Relaxed surfaces of SiS2Zn2 (R3m)

Miller indices refer to the conventional cell with roughly a = 3.8 Å, c = 46.8 Å. A slab's termination, or an adsorbate's site, needn't be the most stable one. Unless it was free, the lattice is the bulk crystal's, which may come from another functional.

A (0 1 -1 20) slab (24 S, 12 Si and 24 Zn atoms), relaxed in r2SCAN with the first 20 atoms held:
60
Lattice="3.8142 0 0 0 27.0301 0 0 0 23.6369" pbc="T T F"
S 0 1.392 10.801
S 0 17.63 10.829
S 0 23.026 10.816
Zn 1.907 24.401 10.848
Zn 1.907 2.788 10.864
Si 0 6.883 10.92
Si 1.907 8.218 10.898
S 0 12.24 10.852
Zn 1.907 13.608 10.875
Zn 1.907 19.006 10.864
S 1.907 14.939 12.745
S 1.907 20.335 12.732
S 1.907 25.731 12.716
Zn 0 0.097 12.78
Si 1.907 4.191 12.836
Si 0 5.527 12.813
S 1.907 9.549 12.767
Zn 0 10.917 12.79
Zn 0 16.315 12.779
Zn 0 21.71 12.764
S 0 1.31 6.886
S 0 6.661 6.858
Si 0 12.227 6.912
S 0 17.578 6.869
S 0 22.932 6.894
Zn 1.907 2.385 7.439
Zn 1.907 7.75 7.426
Zn 1.907 18.673 7.432
Zn 1.907 24.022 7.445
Si 1.907 13.206 7.698
Zn 0 0.086 8.846
Zn 0 16.429 8.834
S 1.907 4.107 8.914
Zn 0 5.495 8.88
Si 0 10.92 8.904
Zn 0 21.739 8.862
S 1.907 25.733 8.926
Si 1.907 9.571 8.995
S 1.907 15.006 8.972
S 1.907 20.342 8.951
S 0 17.678 14.643
S 0 23.072 14.621
S 0 6.888 14.7
S 0 12.288 14.657
Zn 1.907 13.666 14.74
Zn 1.907 19.078 14.719
Zn 1.907 24.505 14.74
Si 0 1.515 14.75
Si 1.907 2.843 14.774
Zn 1.907 8.246 14.759
Zn 0 15.979 16.142
Zn 0 21.384 16.118
Zn 0 5.124 16.156
Zn 0 10.576 16.155
Si 0 26.823 16.29
S 1.907 4.066 16.718
S 1.907 9.504 16.695
S 1.907 14.892 16.684
S 1.907 20.285 16.67
Si 1.907 25.703 16.874

A (11-20) slab (24 S, 12 Si and 24 Zn atoms), relaxed in r2SCAN:
60
Lattice="6.6064 0 0 2.2021 15.6744 0 0 0 23.4755" pbc="T T F"
Si 4.535 15.089 6.675
S 4.418 5.414 6.848
S 2.193 8.565 6.844
S 6.633 2.235 6.911
S 6.57 11.695 6.882
Zn 4.649 3.264 7.399
Zn 2.458 6.424 7.397
Zn 6.838 9.554 7.421
Si 0.334 0.122 7.484
Zn 4.634 12.798 7.458
Si 3.148 0.028 8.777
Zn 1.063 3.116 8.81
Zn 5.449 6.218 8.772
Zn 3.245 9.352 8.765
Zn 7.632 12.483 8.812
S 3.247 2.309 8.935
S 1.046 5.407 8.899
S 5.438 8.514 8.91
S 3.229 11.649 8.897
Si 7.558 14.891 8.88
S 6.546 2.3 10.746
S 2.147 8.533 10.737
Si 4.329 14.939 10.748
Si 6.52 0.003 10.784
S 4.359 5.416 10.754
Zn 2.149 6.238 10.831
Zn 6.541 9.342 10.844
S 6.535 11.639 10.769
Zn 4.329 12.512 10.826
Zn 4.346 3.119 10.85
Zn 1.043 3.119 12.625
Zn 5.452 6.238 12.645
Zn 3.237 9.342 12.632
Zn 7.632 12.512 12.65
Si 3.216 0.003 12.692
S 3.243 2.3 12.73
S 1.056 5.416 12.721
S 5.45 8.533 12.738
S 3.232 11.639 12.707
Si 7.632 14.939 12.727
S 6.55 2.309 14.541
S 4.349 5.407 14.577
S 2.135 8.514 14.565
S 6.532 11.649 14.578
Si 4.255 14.891 14.595
Si 6.451 0.028 14.698
Zn 4.366 3.116 14.666
Zn 2.145 6.218 14.703
Zn 6.548 9.352 14.71
Zn 4.329 12.483 14.664
Si 3.637 0.122 15.992
Zn 7.937 12.798 16.018
Zn 1.346 3.264 16.077
Zn 5.761 6.424 16.079
Zn 3.535 9.554 16.055
S 3.33 2.235 16.564
S 1.115 5.414 16.627
S 5.497 8.565 16.632
S 3.267 11.695 16.593
Si 7.838 15.089 16.801

A (11-23) slab (48 S, 24 Si and 48 Zn atoms), relaxed in r2SCAN with the first 44 atoms held:
120
Lattice="13.2128 0 0 -1.1011 15.79 0 0 0 25.2989" pbc="T T F"
Si 1.101 14.623 10.665
Si 7.707 14.623 10.665
Si 5.505 15.373 10.756
Si 12.112 15.373 10.756
S 0 1.861 11.033
S 6.606 1.861 11.033
Zn 4.404 2.667 11.132
Zn 11.011 2.667 11.132
S 4.404 4.946 11.409
S 11.011 4.946 11.409
Zn 2.202 5.766 11.509
Zn 8.809 5.766 11.509
S 2.202 8.042 11.785
S 8.809 8.042 11.785
Zn 0 8.859 11.885
Zn 6.606 8.859 11.885
S 0 11.135 12.162
S 6.606 11.135 12.162
Zn 4.404 11.99 12.266
Zn 11.011 11.99 12.266
Si 4.404 14.392 12.558
Si 11.011 14.392 12.558
Si 2.202 15.143 12.649
Si 8.809 15.143 12.649
S 3.303 1.631 12.927
S 9.91 1.631 12.927
Zn 1.101 2.437 13.025
Zn 7.707 2.437 13.025
S 1.101 4.715 13.302
S 7.707 4.715 13.302
Zn 5.505 5.536 13.402
Zn 12.112 5.536 13.402
S 5.505 7.811 13.679
S 12.112 7.811 13.679
Zn 3.303 8.629 13.778
Zn 9.91 8.629 13.778
S 3.303 10.905 14.055
S 9.91 10.905 14.055
Zn 1.101 11.76 14.159
Zn 7.707 11.76 14.159
Si 1.101 14.162 14.451
Si 7.707 14.162 14.451
Si 5.505 14.913 14.543
Si 12.112 14.913 14.543
Si 0.899 0.006 7.112
S 0.285 2.245 7.144
S 4.564 5.218 7.511
S 11.101 5.352 7.52
S 6.281 1.282 7.566
Zn 11.517 3.163 7.737
Zn 4.762 3.002 7.814
S 8.848 8.449 7.911
S 2.354 8.457 7.894
Zn 2.617 6.245 8.148
Zn 9.101 6.238 8.173
S 0.136 11.557 8.274
S 6.698 11.66 8.254
Zn 0.379 9.355 8.549
Zn 6.897 9.441 8.553
Si 11.333 14.833 8.607
Zn 4.739 12.743 8.715
Si 4.259 15.209 8.685
Si 1.866 15.749 8.783
Zn 11.388 12.46 8.946
S 9.972 1.988 9.06
Zn 7.627 2.583 9.071
S 3.188 2.125 9.247
Zn 1.027 2.937 9.192
Si 9.245 15.594 9.209
S 7.724 4.936 9.466
S 1.103 5.195 9.523
Zn 5.557 5.879 9.532
Zn 12.1 5.965 9.535
S 5.52 8.19 9.89
S 12.108 8.239 9.889
Zn 9.898 9.044 9.905
Zn 3.331 9.101 9.925
S 3.371 11.438 10.175
S 9.894 11.329 10.258
Zn 1.116 12.224 10.324
Zn 7.687 12.216 10.325
S 0.021 1.376 14.759
S 6.577 1.392 14.788
Zn 4.335 2.167 14.996
Zn 11.075 2.179 14.964
S 4.362 4.471 15.159
S 10.994 4.479 15.172
Zn 2.116 5.149 15.445
Zn 8.801 5.273 15.373
S 2.157 7.508 15.55
S 8.79 7.571 15.556
Zn -0.034 8.338 15.747
Zn 6.57 8.293 15.742
S 6.512 10.568 15.815
S -0.1 10.64 15.89
Zn 4.37 11.544 16.088
Zn 10.96 11.65 16.148
Zn 7.926 2.276 16.416
Si 4.616 13.926 16.427
Si 8.746 14.964 16.433
Si 10.982 14.061 16.469
Si 2.347 14.874 16.487
S 9.946 1.332 16.805
Zn 5.72 5.328 16.78
Zn 12.398 5.266 16.849
S 3.441 1.244 16.851
Zn 1.081 1.727 16.974
Zn 3.53 8.427 17.131
S 1.062 4.074 17.197
S 7.709 4.335 17.202
Zn 10.166 8.472 17.163
Si 6.913 13.77 17.255
Zn 7.877 11.546 17.375
Zn 1.31 11.514 17.47
S 5.496 7.39 17.589
S 12.113 7.374 17.577
Si 0.807 13.807 17.845
Si -0.811 15.36 17.819
S 3.285 10.51 17.912
S 9.831 10.56 17.928

A (0 1 -1 11) slab (16 S, 8 Si and 16 Zn atoms), relaxed in r2SCAN with the first 14 atoms held:
40
Lattice="3.8142 0 0 1.9071 19.8086 0 0 0 24.2554" pbc="T T F"
S 1.907 10.653 10.473
Si 1.907 3.686 10.655
Si 3.814 2.415 11.064
Zn 1.907 15.119 11.14
S 3.814 13.795 11.508
Zn 3.814 6.817 11.683
S 1.907 5.502 12.058
Zn 3.814 18.288 12.198
S 1.907 16.934 12.542
Zn 1.907 9.961 12.72
S 3.814 8.634 13.086
Si 3.814 1.666 13.268
Si 1.907 0.395 13.677
Zn 3.814 13.1 13.754
S 3.814 0.966 7.202
Zn 1.907 2.222 7.449
Si 3.814 5.593 7.784
S 3.814 12.518 7.772
Zn 1.907 13.672 7.973
Si 1.907 4.411 8.425
S 1.907 15.811 8.781
Zn 3.814 17.042 9.002
S 3.814 7.42 9.364
Zn 3.814 0.585 9.477
Zn 1.907 8.638 9.519
Zn 3.814 11.973 10.047
S 3.814 19.019 9.952
S 1.907 11.792 14.075
Zn 1.907 4.938 14.353
S 3.814 3.511 14.607
Zn 1.907 16.058 14.803
S 3.814 14.85 15.218
Zn 3.814 7.819 15.485
S 1.907 6.567 15.848
Si 1.907 18.275 15.895
Zn 1.907 10.549 16.004
Si 3.814 19.574 16.002
Zn 3.814 2.362 16.552
S 3.814 9.719 16.827
S 1.907 1.493 17.439
